Relaxed structures: KNa2Ag3P2

In KNa2Ag3P2, one Ag atom in 12 was replaced by Ni, Cd or Pb. All runs used one cell of 32 atoms, in which the atoms and the lattice relaxed.

KNa2Ag3P2 (R-3m), relaxed in r2SCAN (our DFT code):
{"group": "R-3m", "cell": {"a": 5.672, "c": 19.927}, "sites": [["Ag", "9d", 0, 0.5, 0.5], ["K", "3a", 0, 0, 0], ["Na", "6c", 0, 0, 0.4058], ["P", "6c", 0, 0, 0.2587]]}

KNa2Ag3P2 (R-3m), relaxed in PBEsol (our DFT code):
{"group": "R-3m", "cell": {"a": 5.646, "c": 19.634}, "sites": [["Ag", "9d", 0, 0.5, 0.5], ["K", "3a", 0, 0, 0], ["Na", "6c", 0, 0, 0.4075], ["P", "6c", 0, 0, 0.2588]]}

KNa2Ag3P2 (R-3m), relaxed in vdW-DF3-opt2 (Quantum ESPRESSO):
{"group": "R-3m", "cell": {"a": 5.678, "c": 19.676}, "sites": [["Ag", "9d", 0, 0.5, 0.5], ["K", "3a", 0, 0, 0], ["Na", "6c", 0, 0, 0.4081], ["P", "6c", 0, 0, 0.2603]]}

KNa2Ag3P2 (R-3m), relaxed in r2SCAN+rVV10 (our DFT code):
{"group": "R-3m", "cell": {"a": 5.626, "c": 19.826}, "sites": [["Ag", "9d", 0, 0.5, 0.5], ["K", "3a", 0, 0, 0], ["Na", "6c", 0, 0, 0.4063], ["P", "6c", 0, 0, 0.2595]]}

KNa2Ag3P2 (R-3m), relaxed in HSE06 (our DFT code):
{"group": "R-3m", "cell": {"a": 5.744, "c": 19.907}, "sites": [["Ag", "9d", 0, 0.5, 0.5], ["K", "3a", 0, 0, 0], ["Na", "6c", 0, 0, 0.4041], ["P", "6c", 0, 0, 0.2576]]}

Ni substituting for Ag in KNa2Ag3P2 (R-3m), 1 in 12, spin-polarized, relaxed in r2SCAN (our DFT code):
{"group": "C2/m", "cell": {"a": 14.787, "b": 11.3, "c": 9.235, "beta": 109.3}, "sites": [["Ag", "2b", 0, 0.5, 0], ["Ag", "4f", 0.25, 0.25, 0.5], ["Ag", "8j", 0.1248, 0.1242, 0.2358], ["Ag", "8j", 0.1252, 0.3748, 0.2508], ["K", "4h", 0, 0.2507, 0.5], ["K", "4i", 0.2488, 0.5, 0.998], ["Na", "4i", 0.1558, 0, 0.5977], ["Na", "4i", 0.1565, 0.5, 0.5937], ["Na", "8j", 0.0945, 0.2479, 0.9107], ["Ni", "2a", 0, 0, 0], ["P", "4i", 0.0085, 0.5, 0.7393], ["P", "4i", 0.0134, 0, 0.768], ["P", "8j", 0.2392, 0.2477, 0.7582]]}

Ni substituting for Ag in KNa2Ag3P2 (R-3m), 1 in 12, spin-polarized, relaxed in PBEsol (our DFT code):
{"group": "C2/m", "cell": {"a": 14.582, "b": 11.251, "c": 9.142, "beta": 109.25}, "sites": [["Ag", "2b", 0, 0.5, 0], ["Ag", "4f", 0.25, 0.25, 0.5], ["Ag", "8j", 0.1243, 0.1246, 0.2359], ["Ag", "8j", 0.1256, 0.375, 0.2506], ["K", "4h", 0, 0.2521, 0.5], ["K", "4i", 0.2492, 0.5, 0.9991], ["Na", "4i", 0.1541, 0, 0.5913], ["Na", "4i", 0.1588, 0.5, 0.5927], ["Na", "8j", 0.0918, 0.2466, 0.9113], ["Ni", "2a", 0, 0, 0], ["P", "4i", 0.0084, 0.5, 0.7388], ["P", "4i", 0.0133, 0, 0.7678], ["P", "8j", 0.2388, 0.2481, 0.7587]]}

Ni substituting for Ag in KNa2Ag3P2 (R-3m), 1 in 12, spin-polarized, relaxed in r2SCAN+rVV10 (our DFT code):
{"group": "C2/m", "cell": {"a": 14.709, "b": 11.214, "c": 9.172, "beta": 109.47}, "sites": [["Ag", "2b", 0, 0.5, 0], ["Ag", "4f", 0.25, 0.25, 0.5], ["Ag", "8j", 0.125, 0.1243, 0.2359], ["Ag", "8j", 0.1253, 0.3749, 0.2508], ["K", "4h", 0, 0.2504, 0.5], ["K", "4i", 0.2488, 0.5, 0.9983], ["Na", "4i", 0.1553, 0, 0.5953], ["Na", "4i", 0.1571, 0.5, 0.5933], ["Na", "8j", 0.0938, 0.2484, 0.9109], ["Ni", "2a", 0, 0, 0], ["P", "4i", 0.0092, 0.5, 0.7384], ["P", "4i", 0.0139, 0, 0.7669], ["P", "8j", 0.2383, 0.2476, 0.7591]]}

Ni substituting for Ag in KNa2Ag3P2 (R-3m), 1 in 12, spin-polarized, relaxed in HSE06 (our DFT code):
{"group": "C2/m", "cell": {"a": 14.803, "b": 11.47, "c": 9.309, "beta": 108.68}, "sites": [["Ag", "2b", 0, 0.5, 0], ["Ag", "4f", 0.25, 0.25, 0.5], ["Ag", "8j", 0.1236, 0.1244, 0.2388], ["Ag", "8j", 0.1251, 0.3748, 0.2505], ["K", "4h", 0, 0.2513, 0.5], ["K", "4i", 0.2489, 0.5, 0.997], ["Na", "4i", 0.1544, 0.5, 0.5943], ["Na", "4i", 0.1548, 0, 0.6009], ["Na", "8j", 0.0967, 0.2473, 0.9087], ["Ni", "2a", 0, 0, 0], ["P", "4i", 0.0073, 0.5, 0.7405], ["P", "4i", 0.0128, 0, 0.765], ["P", "8j", 0.2414, 0.2493, 0.7578]]}

Cd substituting for Ag in KNa2Ag3P2 (R-3m), 1 in 12, relaxed in r2SCAN (our DFT code):
{"group": "C2/m", "cell": {"a": 14.792, "b": 11.408, "c": 9.313, "beta": 108.94}, "sites": [["Ag", "2b", 0, 0.5, 0], ["Ag", "4f", 0.25, 0.25, 0.5], ["Ag", "8j", 0.1238, 0.375, 0.2506], ["Ag", "8j", 0.125, 0.1252, 0.2505], ["Cd", "2a", 0, 0, 0], ["K", "4h", 0, 0.252, 0.5], ["K", "4i", 0.2488, 0.5, 0.0013], ["Na", "4i", 0.1564, 0.5, 0.5935], ["Na", "4i", 0.1616, 0, 0.596], ["Na", "8j", 0.096, 0.258, 0.9065], ["P", "4i", 0.0089, 0, 0.7377], ["P", "4i", 0.0097, 0.5, 0.7413], ["P", "8j", 0.2428, 0.2498, 0.7597]]}

Cd substituting for Ag in KNa2Ag3P2 (R-3m), 1 in 12, relaxed in PBEsol (our DFT code):
{"group": "C2/m", "cell": {"a": 14.612, "b": 11.352, "c": 9.222, "beta": 108.52}, "sites": [["Ag", "2b", 0, 0.5, 0], ["Ag", "4f", 0.25, 0.25, 0.5], ["Ag", "8j", 0.124, 0.375, 0.2505], ["Ag", "8j", 0.1247, 0.1252, 0.2509], ["Cd", "2a", 0, 0, 0], ["K", "4h", 0, 0.2522, 0.5], ["K", "4i", 0.2486, 0.5, 0.001], ["Na", "4i", 0.158, 0.5, 0.592], ["Na", "4i", 0.1631, 0, 0.5939], ["Na", "8j", 0.0942, 0.2577, 0.908], ["P", "4i", 0.0091, 0, 0.7361], ["P", "4i", 0.0096, 0.5, 0.7408], ["P", "8j", 0.2427, 0.2502, 0.7602]]}

Cd substituting for Ag in KNa2Ag3P2 (R-3m), 1 in 12, relaxed in r2SCAN+rVV10 (our DFT code):
{"group": "C2/m", "cell": {"a": 14.717, "b": 11.317, "c": 9.252, "beta": 109.07}, "sites": [["Ag", "2b", 0, 0.5, 0], ["Ag", "4f", 0.25, 0.25, 0.5], ["Ag", "8j", 0.124, 0.375, 0.2506], ["Ag", "8j", 0.1249, 0.1252, 0.2506], ["Cd", "2a", 0, 0, 0], ["K", "4h", 0, 0.2521, 0.5], ["K", "4i", 0.2485, 0.5, 0.0008], ["Na", "4i", 0.157, 0.5, 0.5933], ["Na", "4i", 0.1619, 0, 0.5952], ["Na", "8j", 0.0953, 0.2574, 0.9068], ["P", "4i", 0.0099, 0, 0.7366], ["P", "4i", 0.0102, 0.5, 0.7402], ["P", "8j", 0.2421, 0.2502, 0.7607]]}

Cd substituting for Ag in KNa2Ag3P2 (R-3m), 1 in 12, relaxed in HSE06 (our DFT code):
{"group": "C2/m", "cell": {"a": 14.836, "b": 11.535, "c": 9.374, "beta": 108.21}, "sites": [["Ag", "2a", 0, 0, 0], ["Ag", "4f", 0.25, 0.25, 0.5], ["Ag", "8j", 0.1234, 0.1251, 0.2509], ["Ag", "8j", 0.125, 0.3748, 0.2506], ["Cd", "2b", 0, 0.5, 0], ["K", "4h", 0, 0.2484, 0.5], ["K", "4i", 0.2491, 0, 0.0024], ["Na", "4i", 0.1553, 0, 0.5956], ["Na", "4i", 0.1601, 0.5, 0.5972], ["Na", "8j", 0.0983, 0.2421, 0.9059], ["P", "4i", 0.0081, 0.5, 0.7391], ["P", "4i", 0.0092, 0, 0.7427], ["P", "8j", 0.2441, 0.2505, 0.7588]]}

Pb substituting for Ag in KNa2Ag3P2 (R-3m), 1 in 12, relaxed in r2SCAN (our DFT code):
32
Lattice="-5.6623 -3.2687 6.665 5.7332 -3.5711 6.5746 -0.2257 6.7119 6.5521" pbc="T T T"
Ag 1.265 0.724 3.22
P -0.087 -0.113 5.075
Na -0.123 3.261 5.07
Na 2.956 -1.616 5.159
Na -2.27 -2.119 5.33
K 2.692 1.677 6.584
K 0.363 -3.486 6.741
K -0.263 6.412 6.688
P -3.106 -1.702 7.957
Na -0.121 -0.022 8.002
P -0.156 3.238 8.036
P 2.865 -1.684 8.112
Ag -1.584 -2.425 9.703
Ag -3.076 -0.037 9.762
Ag -1.606 2.39 9.82
Ag -0.216 4.912 9.845
Ag 4.135 -2.803 9.893
Ag 1.269 -2.327 9.869
Ag 2.863 0 9.883
Ag 1.268 2.431 9.877
Pb 0.76 -5.138 10.629
P -3.083 1.572 11.602
P -0.343 -2.879 11.689
P 2.706 1.629 11.705
Na -0.153 0.088 11.775
K 2.722 -2.028 13.049
Na -0.141 -3.642 14.533
Na 2.711 1.255 14.628
Na -2.98 1.654 14.589
P -0.201 0.224 14.773
Ag 1.22 -1.198 16.286
Ag -1.553 -0.654 16.617

Pb substituting for Ag in KNa2Ag3P2 (R-3m), 1 in 12, relaxed in PBEsol (our DFT code):
32
Lattice="-5.6468 -3.2413 6.5823 5.705 -3.5269 6.4894 -0.2185 6.6517 6.4744" pbc="T T T"
Ag 1.262 0.741 3.185
P -0.085 -0.088 5.021
Na -0.132 3.251 4.973
Na 2.909 -1.625 5.066
Na -2.284 -2.052 5.233
K 2.668 1.673 6.482
K -0.24 6.37 6.609
P -3.079 -1.687 7.87
Na -0.128 -0.025 7.935
P -0.136 3.233 7.934
P 2.82 -1.706 8.011
Ag -1.578 -2.427 9.603
Ag -3.034 -0.031 9.654
Ag -1.58 2.391 9.697
Ag -0.198 4.886 9.733
Ag 4.116 -2.764 9.776
Ag 1.257 -2.337 9.767
Ag 2.818 -0.015 9.752
Ag 1.278 2.427 9.75
Pb 0.684 -5.111 10.471
P -3.05 1.586 11.465
P 2.709 1.619 11.548
P -0.347 -2.849 11.581
Na -0.162 0.094 11.571
K 2.694 -1.972 12.906
K 0.103 3.18 13.117
Na -0.168 -3.562 14.415
Na -2.967 1.643 14.449
P -0.189 0.166 14.546
Na 2.715 1.301 14.469
Ag 1.244 -1.166 16.082
Ag -1.538 -0.7 16.372

Pb substituting for Ag in KNa2Ag3P2 (R-3m), 1 in 12, relaxed in vdW-DF3-opt2 (Quantum ESPRESSO):
32
Lattice="-5.6849 -3.2641 6.5914 5.7313 -3.5401 6.4936 -0.2158 6.6914 6.4835" pbc="T T T"
Ag 1.276 0.725 3.199
Na -0.128 3.257 4.963
Na 2.936 -1.608 5.055
P -0.071 -0.117 5.066
Na -2.284 -2.088 5.229
K 2.686 1.688 6.505
K 0.331 -3.456 6.643
K -0.256 6.378 6.626
P -3.124 -1.711 7.845
P -0.152 3.229 7.913
P 2.867 -1.713 7.988
Na -0.133 -0.016 7.967
Ag -1.584 -2.457 9.58
Ag -3.071 -0.045 9.659
Ag -1.613 2.392 9.704
Ag -0.193 4.894 9.744
Ag 4.136 -2.801 9.796
Ag 1.264 -2.317 9.764
Ag 2.88 -0.007 9.755
Ag 1.271 2.416 9.762
Pb 0.696 -5.112 10.531
P -3.105 1.587 11.495
P -0.354 -2.815 11.61
Na -0.177 0.119 11.599
P 2.722 1.622 11.591
K 2.711 -1.964 12.911
Na -0.151 -3.621 14.41
Na 2.708 1.317 14.507
Na -2.99 1.662 14.463
P -0.216 0.241 14.562
Ag 1.21 -1.173 16.07
Ag -1.573 -0.646 16.412

Pb substituting for Ag in KNa2Ag3P2 (R-3m), 1 in 12, relaxed in r2SCAN+rVV10 (our DFT code):
32
Lattice="-5.6209 -3.2408 6.6401 5.6813 -3.5082 6.5573 -0.2011 6.6286 6.5342" pbc="T T T"
Ag 1.274 0.72 3.214
Na -0.115 3.228 5.047
Na 2.909 -1.599 5.135
P -0.059 -0.105 5.087
Na -2.261 -2.069 5.291
K 2.667 1.663 6.572
K 0.31 -3.426 6.703
K -0.248 6.35 6.676
P -3.056 -1.702 7.919
Na -0.118 -0.023 7.995
P -0.14 3.204 7.996
P 2.849 -1.688 8.07
Ag -1.549 -2.441 9.67
Ag -3.014 -0.054 9.735
Ag 1.27 -2.314 9.846
Ag 2.856 -0.009 9.845
Ag -1.583 2.369 9.785
Ag 1.27 2.395 9.846
Ag -0.188 4.857 9.818
Ag 4.114 -2.757 9.882
Pb 0.722 -5.088 10.595
P -3.043 1.551 11.578
P -0.337 -2.831 11.685
Na -0.166 0.101 11.725
P 2.7 1.603 11.68
K 2.698 -1.941 13.024
Na -0.127 -3.571 14.505
Na -2.951 1.633 14.546
Na 2.689 1.322 14.601
P -0.196 0.209 14.697
Ag 1.222 -1.189 16.22
Ag -1.533 -0.652 16.559

Pb substituting for Ag in KNa2Ag3P2 (R-3m), 1 in 12, relaxed in HSE06 (our DFT code):
32
Lattice="-5.739 -3.3094 6.6415 5.8173 -3.6662 6.5321 -0.2685 6.8447 6.5193" pbc="T T T"
Ag 1.226 0.705 3.211
P -0.175 -0.148 5.011
Na -0.127 3.251 5.072
Na 3.056 -1.651 5.169
Na -2.301 -2.234 5.36
K -3.048 1.431 6.435
K -0.246 6.453 6.602
K 0.486 -3.541 6.736
P -3.222 -1.727 7.949
Na -0.098 0.002 7.921
P -0.218 3.269 8.01
P 2.874 -1.618 8.107
Ag -1.654 -2.436 9.657
Ag -3.203 -0.031 9.722
Ag 4.13 -2.884 9.803
Ag 1.247 -2.268 9.826
Ag -1.675 2.399 9.779
Ag 1.249 2.5 9.823
Ag -0.304 4.983 9.783
Ag 2.908 0.069 9.866
Pb 0.848 -5.151 10.564
P -3.206 1.605 11.526
P -0.353 -2.942 11.599
P 2.727 1.749 11.633
Na -0.112 0.086 11.771
K -2.976 -1.605 13.19
Na -0.16 -3.839 14.404
Na 2.746 1.123 14.474
Na -3.014 1.698 14.488
P -0.207 0.342 14.751
Ag 1.177 -1.181 16.223
Ag -1.604 -0.564 16.542
